Relaxed structures: P63/mmc MoS2(0001) on Pm-3m K3OI(100)

10 cells of MoS2(0001) on 3 of K3OI(100), with [1-100] along [010]; the film is strained by −0.6% and −4.4% in the plane and +1.7% along its normal. The learned potential PET-MAD placed the film on the substrate, for up to three pairs of terminations. DFT then relaxed up to 6 Å on each side of the interface, with the rest of the substrate held and the rest of the film rigid, and the same atoms of each slab alone.

The interface (12 I, 36 K, 40 Mo, 12 O and 80 S atoms), relaxed in r2SCAN+rVV10:
180
Lattice="5.2581 0 0 0 15.7744 0 0 0 57.6" pbc="T T F"
K 2.632 2.629 7.133
K 2.632 7.887 7.133
K 2.632 13.145 7.133
I 5.254 0.002 7.224
I 5.254 5.26 7.224
I 5.254 10.518 7.224
K 2.624 0.001 9.723
K 0.012 2.636 9.718
O 2.634 2.631 9.66
K 2.624 5.259 9.723
K 0.012 7.894 9.718
O 2.634 7.889 9.66
K 2.624 10.517 9.723
O 2.634 13.147 9.66
K 0.012 13.152 9.718
I 0 0 12.316
K 2.629 2.629 12.316
I 0 5.258 12.316
K 2.629 7.887 12.316
I 0 10.516 12.316
K 2.629 13.145 12.316
K 2.629 0 14.945
K 0 2.629 14.945
O 2.629 2.629 14.945
K 2.629 5.258 14.945
K 0 7.887 14.945
O 2.629 7.887 14.945
K 2.629 10.516 14.945
K 0 13.145 14.945
O 2.629 13.145 14.945
I 0 0 17.574
K 2.629 2.629 17.574
I 0 5.258 17.574
K 2.629 7.887 17.574
I 0 10.516 17.574
K 2.629 13.145 17.574
K 2.629 0 20.203
K 0 2.629 20.203
O 2.629 2.629 20.203
K 2.629 5.258 20.203
K 0 7.887 20.203
O 2.629 7.887 20.203
K 2.629 10.516 20.203
K 0 13.145 20.203
O 2.629 13.145 20.203
I 5.24 0.003 22.845
K 2.604 2.634 22.832
I 5.242 5.26 22.845
K 2.606 7.881 22.832
I 5.241 10.518 22.847
K 2.618 13.151 22.838
O 2.577 7.887 25.35
O 2.585 2.635 25.35
O 2.616 13.149 25.361
K 2.529 0.007 25.64
K 5.217 2.639 25.649
K 5.205 7.886 25.636
K 2.564 10.516 25.641
K 2.635 5.259 25.664
K 5.25 13.138 25.674
S 3.856 0.406 28.565
S 1.221 1.973 28.56
S 3.837 3.55 28.553
S 1.196 5.132 28.562
S 3.841 6.719 28.555
S 1.223 8.293 28.563
S 3.853 9.859 28.564
S 1.204 11.443 28.558
S 3.828 13.022 28.554
S 1.208 14.602 28.557
Mo 2.975 1.983 30.142
Mo 0.345 3.547 30.148
Mo 2.98 5.132 30.138
Mo 0.347 6.719 30.15
Mo 2.974 8.286 30.144
Mo 2.978 11.45 30.139
Mo 0.34 13.023 30.144
Mo 2.977 14.592 30.139
Mo 0.355 0.404 30.157
Mo 0.354 9.862 30.156
S 3.839 0.4 31.729
S 1.216 1.981 31.737
S 3.837 3.558 31.73
S 1.212 5.132 31.723
S 3.837 6.709 31.73
S 1.216 8.287 31.739
S 3.838 9.869 31.73
S 1.213 11.45 31.728
S 3.837 13.021 31.73
S 1.214 14.594 31.73
S 0.353 0.402 34.878
S 2.982 1.979 34.878
S 0.353 3.557 34.878
S 2.982 5.134 34.878
S 0.353 6.712 34.878
S 2.982 8.289 34.878
S 0.353 9.866 34.878
S 2.982 11.444 34.878
S 0.353 13.021 34.878
S 2.982 14.599 34.878
Mo 3.845 0.402 36.458
Mo 1.216 1.979 36.458
Mo 3.845 3.556 36.458
Mo 1.216 5.134 36.458
Mo 3.845 6.711 36.458
Mo 1.216 8.289 36.458
Mo 3.845 9.866 36.458
Mo 1.216 11.444 36.458
Mo 3.845 13.021 36.458
Mo 1.216 14.598 36.458
S 0.352 0.403 38.038
S 2.981 1.98 38.038
S 0.352 3.557 38.038
S 2.981 5.135 38.038
S 0.352 6.712 38.038
S 2.981 8.29 38.038
S 0.352 9.867 38.038
S 2.981 11.445 38.038
S 0.352 13.022 38.038
S 2.981 14.599 38.038
S 3.853 0.403 41.185
S 1.224 1.981 41.185
S 3.853 3.558 41.185
S 1.224 5.135 41.185
S 3.853 6.713 41.185
S 1.224 8.29 41.185
S 3.853 9.868 41.185
S 1.224 11.445 41.185
S 3.853 13.023 41.185
S 1.224 14.6 41.185
Mo 0.36 0.402 42.764
Mo 2.989 1.979 42.764
Mo 0.36 3.557 42.764
Mo 2.989 5.134 42.764
Mo 0.36 6.712 42.764
Mo 2.989 8.289 42.764
Mo 0.36 9.866 42.764
Mo 2.989 11.444 42.764
Mo 0.36 13.021 42.764
Mo 2.989 14.599 42.764
S 3.854 0.402 44.344
S 1.225 1.979 44.344
S 3.854 3.557 44.344
S 1.225 5.134 44.344
S 3.854 6.712 44.344
S 1.225 8.289 44.344
S 3.854 9.867 44.344
S 1.225 11.444 44.344
S 3.854 13.021 44.344
S 1.225 14.599 44.344
S 0.394 0.402 47.385
S 3.023 1.979 47.385
S 0.394 3.557 47.385
S 3.023 5.134 47.385
S 0.394 6.711 47.385
S 3.023 8.289 47.385
S 0.394 9.866 47.385
S 3.023 11.444 47.385
S 0.394 13.021 47.385
S 3.023 14.599 47.385
Mo 3.885 0.4 48.965
Mo 1.256 1.977 48.965
Mo 3.885 3.555 48.965
Mo 1.256 5.132 48.965
Mo 3.885 6.71 48.965
Mo 1.256 8.287 48.965
Mo 3.885 9.864 48.965
Mo 1.256 11.442 48.965
Mo 3.885 13.019 48.965
Mo 1.256 14.597 48.965
S 0.392 0.402 50.545
S 3.022 1.979 50.545
S 0.392 3.556 50.545
S 3.022 5.134 50.545
S 0.392 6.711 50.545
S 3.022 8.289 50.545
S 0.392 9.866 50.545
S 3.022 11.444 50.545
S 0.392 13.021 50.545
S 3.022 14.598 50.545

The strained slab of P63/mmc MoS2(0001) alone (40 Mo and 80 S atoms), relaxed in r2SCAN+rVV10:
120
Lattice="5.2581 0 0 0 15.7744 0 0 0 35.84" pbc="T T F"
S 3.801 0.4 6.99
S 1.172 1.977 6.99
S 3.801 3.554 6.989
S 1.172 5.133 6.989
S 3.801 6.71 6.988
S 1.172 8.288 6.989
S 3.801 9.865 6.988
S 1.172 11.443 6.989
S 3.801 13.019 6.989
S 1.172 14.597 6.99
Mo 0.306 0.399 8.569
Mo 2.935 1.976 8.569
Mo 0.306 3.554 8.569
Mo 2.935 5.131 8.569
Mo 0.306 6.709 8.568
Mo 2.935 8.286 8.568
Mo 0.306 9.865 8.568
Mo 2.935 11.441 8.568
Mo 0.306 13.018 8.569
Mo 2.935 14.596 8.569
S 3.797 0.402 10.148
S 1.169 1.979 10.148
S 3.798 3.557 10.148
S 1.169 5.134 10.147
S 3.798 6.712 10.147
S 1.169 8.289 10.146
S 3.797 9.866 10.147
S 1.168 11.443 10.146
S 3.797 13.021 10.147
S 1.168 14.598 10.148
S 0.349 0.4 13.185
S 2.978 1.977 13.185
S 0.349 3.554 13.185
S 2.978 5.132 13.185
S 0.349 6.709 13.185
S 2.978 8.287 13.185
S 0.349 9.864 13.185
S 2.978 11.442 13.185
S 0.349 13.019 13.185
S 2.978 14.596 13.185
Mo 3.842 0.399 14.764
Mo 1.213 1.977 14.764
Mo 3.842 3.554 14.764
Mo 1.213 5.132 14.764
Mo 3.842 6.709 14.764
Mo 1.213 8.286 14.764
Mo 3.842 9.864 14.764
Mo 1.213 11.441 14.764
Mo 3.842 13.019 14.764
Mo 1.213 14.596 14.764
S 0.349 0.4 16.344
S 2.978 1.978 16.344
S 0.349 3.555 16.344
S 2.978 5.133 16.344
S 0.349 6.71 16.344
S 2.978 8.288 16.344
S 0.349 9.865 16.344
S 2.978 11.442 16.344
S 0.349 13.02 16.344
S 2.978 14.597 16.344
S 3.849 0.401 19.492
S 1.22 1.978 19.492
S 3.849 3.556 19.492
S 1.22 5.133 19.492
S 3.849 6.711 19.492
S 1.22 8.288 19.492
S 3.849 9.866 19.492
S 1.22 11.443 19.492
S 3.849 13.02 19.492
S 1.22 14.598 19.492
Mo 0.356 0.4 21.071
Mo 2.986 1.977 21.071
Mo 0.356 3.554 21.071
Mo 2.986 5.132 21.071
Mo 0.356 6.709 21.071
Mo 2.986 8.287 21.071
Mo 0.356 9.864 21.071
Mo 2.986 11.442 21.071
Mo 0.356 13.019 21.071
Mo 2.986 14.597 21.071
S 3.85 0.4 22.65
S 1.221 1.977 22.65
S 3.85 3.555 22.65
S 1.221 5.132 22.65
S 3.85 6.71 22.65
S 1.221 8.287 22.65
S 3.85 9.864 22.65
S 1.221 11.442 22.65
S 3.85 13.019 22.65
S 1.221 14.597 22.65
S 0.391 0.399 25.692
S 3.02 1.977 25.692
S 0.391 3.554 25.692
S 3.02 5.132 25.692
S 0.391 6.709 25.692
S 3.02 8.287 25.692
S 0.391 9.864 25.692
S 3.02 11.441 25.692
S 0.391 13.019 25.692
S 3.02 14.596 25.692
Mo 3.882 0.397 27.271
Mo 1.253 1.975 27.271
Mo 3.882 3.552 27.271
Mo 1.253 5.13 27.271
Mo 3.882 6.707 27.271
Mo 1.253 8.285 27.271
Mo 3.882 9.862 27.271
Mo 1.253 11.44 27.271
Mo 3.882 13.017 27.271
Mo 1.253 14.595 27.271
S 0.389 0.399 28.852
S 3.018 1.977 28.852
S 0.389 3.554 28.852
S 3.018 5.132 28.852
S 0.389 6.709 28.852
S 3.018 8.286 28.852
S 0.389 9.864 28.852
S 3.018 11.441 28.852
S 0.389 13.019 28.852
S 3.018 14.596 28.852

The interface (12 I, 36 K, 40 Mo, 12 O and 80 S atoms), relaxed in r2SCAN+rVV10:
180
Lattice="5.2581 0 0 0 15.7744 0 0 0 57.6" pbc="T T F"
K 2.631 0.004 7.03
K 0.005 2.63 7.034
K 2.631 5.262 7.03
K 0.005 7.888 7.034
K 2.631 10.52 7.03
K 0.005 13.146 7.034
O 2.628 2.628 7.166
O 2.628 7.886 7.166
O 2.628 13.144 7.166
K 2.623 2.627 9.742
I 5.256 5.254 9.673
K 2.623 7.885 9.742
I 5.256 10.512 9.673
K 2.623 13.143 9.742
I 5.256 15.771 9.673
K 2.629 0 12.351
K 0 2.629 12.351
O 2.629 2.629 12.351
K 2.629 5.258 12.351
K 0 7.887 12.351
O 2.629 7.887 12.351
K 2.629 10.516 12.351
K 0 13.145 12.351
O 2.629 13.145 12.351
I 0 0 14.98
K 2.629 2.629 14.98
I 0 5.258 14.98
K 2.629 7.887 14.98
I 0 10.516 14.98
K 2.629 13.145 14.98
K 2.629 0 17.609
K 0 2.629 17.609
O 2.629 2.629 17.609
K 2.629 5.258 17.609
K 0 7.887 17.609
O 2.629 7.887 17.609
K 2.629 10.516 17.609
K 0 13.145 17.609
O 2.629 13.145 17.609
I 0 0 20.238
K 2.629 2.629 20.238
I 0 5.258 20.238
K 2.629 7.887 20.238
I 0 10.516 20.238
K 2.629 13.145 20.238
K 2.643 0.002 22.87
K 0.022 2.631 22.874
O 2.65 2.631 22.873
K 2.649 5.261 22.869
K 0.017 7.893 22.874
O 2.647 7.889 22.877
K 2.655 10.519 22.873
K 0.019 13.146 22.872
O 2.648 13.149 22.875
I 0.029 5.269 25.232
I 0.047 10.519 25.228
I 0.015 15.771 25.239
K 2.686 2.631 25.478
K 2.643 7.885 25.493
K 2.661 13.154 25.486
S 4.17 1.286 28.724
S 1.548 2.858 28.718
S 4.169 4.43 28.727
S 1.555 6.016 28.718
S 4.175 7.592 28.718
S 1.552 9.166 28.717
S 4.168 10.747 28.731
S 1.55 12.324 28.717
S 4.173 13.897 28.72
S 1.556 15.476 28.72
Mo 0.683 1.278 30.299
Mo 3.312 2.858 30.312
Mo 0.682 4.438 30.298
Mo 3.314 6.012 30.306
Mo 0.686 7.59 30.3
Mo 3.313 9.169 30.308
Mo 0.682 10.744 30.298
Mo 3.313 12.323 30.31
Mo 0.684 13.902 30.3
Mo 3.314 15.479 30.305
S 4.179 1.28 31.89
S 1.542 2.858 31.887
S 4.179 4.437 31.891
S 1.547 6.013 31.887
S 4.18 7.59 31.888
S 1.546 9.168 31.887
S 4.18 10.745 31.891
S 1.544 12.323 31.887
S 4.179 13.901 31.889
S 1.548 15.478 31.887
S 0.699 1.279 34.995
S 3.328 2.856 34.995
S 0.699 4.434 34.995
S 3.328 6.011 34.995
S 0.699 7.589 34.995
S 3.328 9.166 34.995
S 0.699 10.744 34.995
S 3.328 12.321 34.995
S 0.699 13.899 34.995
S 3.328 15.476 34.995
Mo 4.192 1.279 36.574
Mo 1.563 2.856 36.574
Mo 4.192 4.434 36.574
Mo 1.563 6.011 36.574
Mo 4.192 7.589 36.574
Mo 1.563 9.166 36.574
Mo 4.192 10.743 36.574
Mo 1.563 12.321 36.574
Mo 4.192 13.898 36.574
Mo 1.563 15.476 36.574
S 0.699 1.28 38.154
S 3.328 2.857 38.154
S 0.699 4.435 38.154
S 3.328 6.012 38.154
S 0.699 7.59 38.154
S 3.328 9.167 38.154
S 0.699 10.744 38.154
S 3.328 12.322 38.154
S 0.699 13.899 38.154
S 3.328 15.477 38.154
S 4.199 1.28 41.302
S 1.57 2.858 41.302
S 4.199 4.435 41.302
S 1.57 6.013 41.302
S 4.199 7.59 41.302
S 1.57 9.168 41.302
S 4.199 10.745 41.302
S 1.57 12.322 41.302
S 4.199 13.9 41.302
S 1.57 15.477 41.302
Mo 0.706 1.279 42.881
Mo 3.335 2.857 42.881
Mo 0.706 4.434 42.881
Mo 3.335 6.011 42.881
Mo 0.706 7.589 42.881
Mo 3.335 9.166 42.881
Mo 0.706 10.744 42.881
Mo 3.335 12.321 42.881
Mo 0.706 13.899 42.881
Mo 3.335 15.476 42.881
S 4.2 1.279 44.46
S 1.571 2.857 44.46
S 4.2 4.434 44.46
S 1.571 6.012 44.46
S 4.2 7.589 44.46
S 1.571 9.166 44.46
S 4.2 10.744 44.46
S 1.571 12.321 44.46
S 4.2 13.899 44.46
S 1.571 15.476 44.46
S 0.741 1.279 47.502
S 3.37 2.856 47.502
S 0.741 4.434 47.502
S 3.37 6.011 47.502
S 0.741 7.589 47.502
S 3.37 9.166 47.502
S 0.741 10.744 47.502
S 3.37 12.321 47.502
S 0.741 13.899 47.502
S 3.37 15.476 47.502
Mo 4.232 1.277 49.081
Mo 1.603 2.854 49.081
Mo 4.232 4.432 49.081
Mo 1.603 6.009 49.081
Mo 4.232 7.587 49.081
Mo 1.603 9.164 49.081
Mo 4.232 10.742 49.081
Mo 1.603 12.319 49.081
Mo 4.232 13.896 49.081
Mo 1.603 15.474 49.081
S 0.739 1.279 50.662
S 3.368 2.856 50.662
S 0.739 4.434 50.662
S 3.368 6.011 50.662
S 0.739 7.589 50.662
S 3.368 9.166 50.662
S 0.739 10.743 50.662
S 3.368 12.321 50.662
S 0.739 13.898 50.662
S 3.368 15.476 50.662
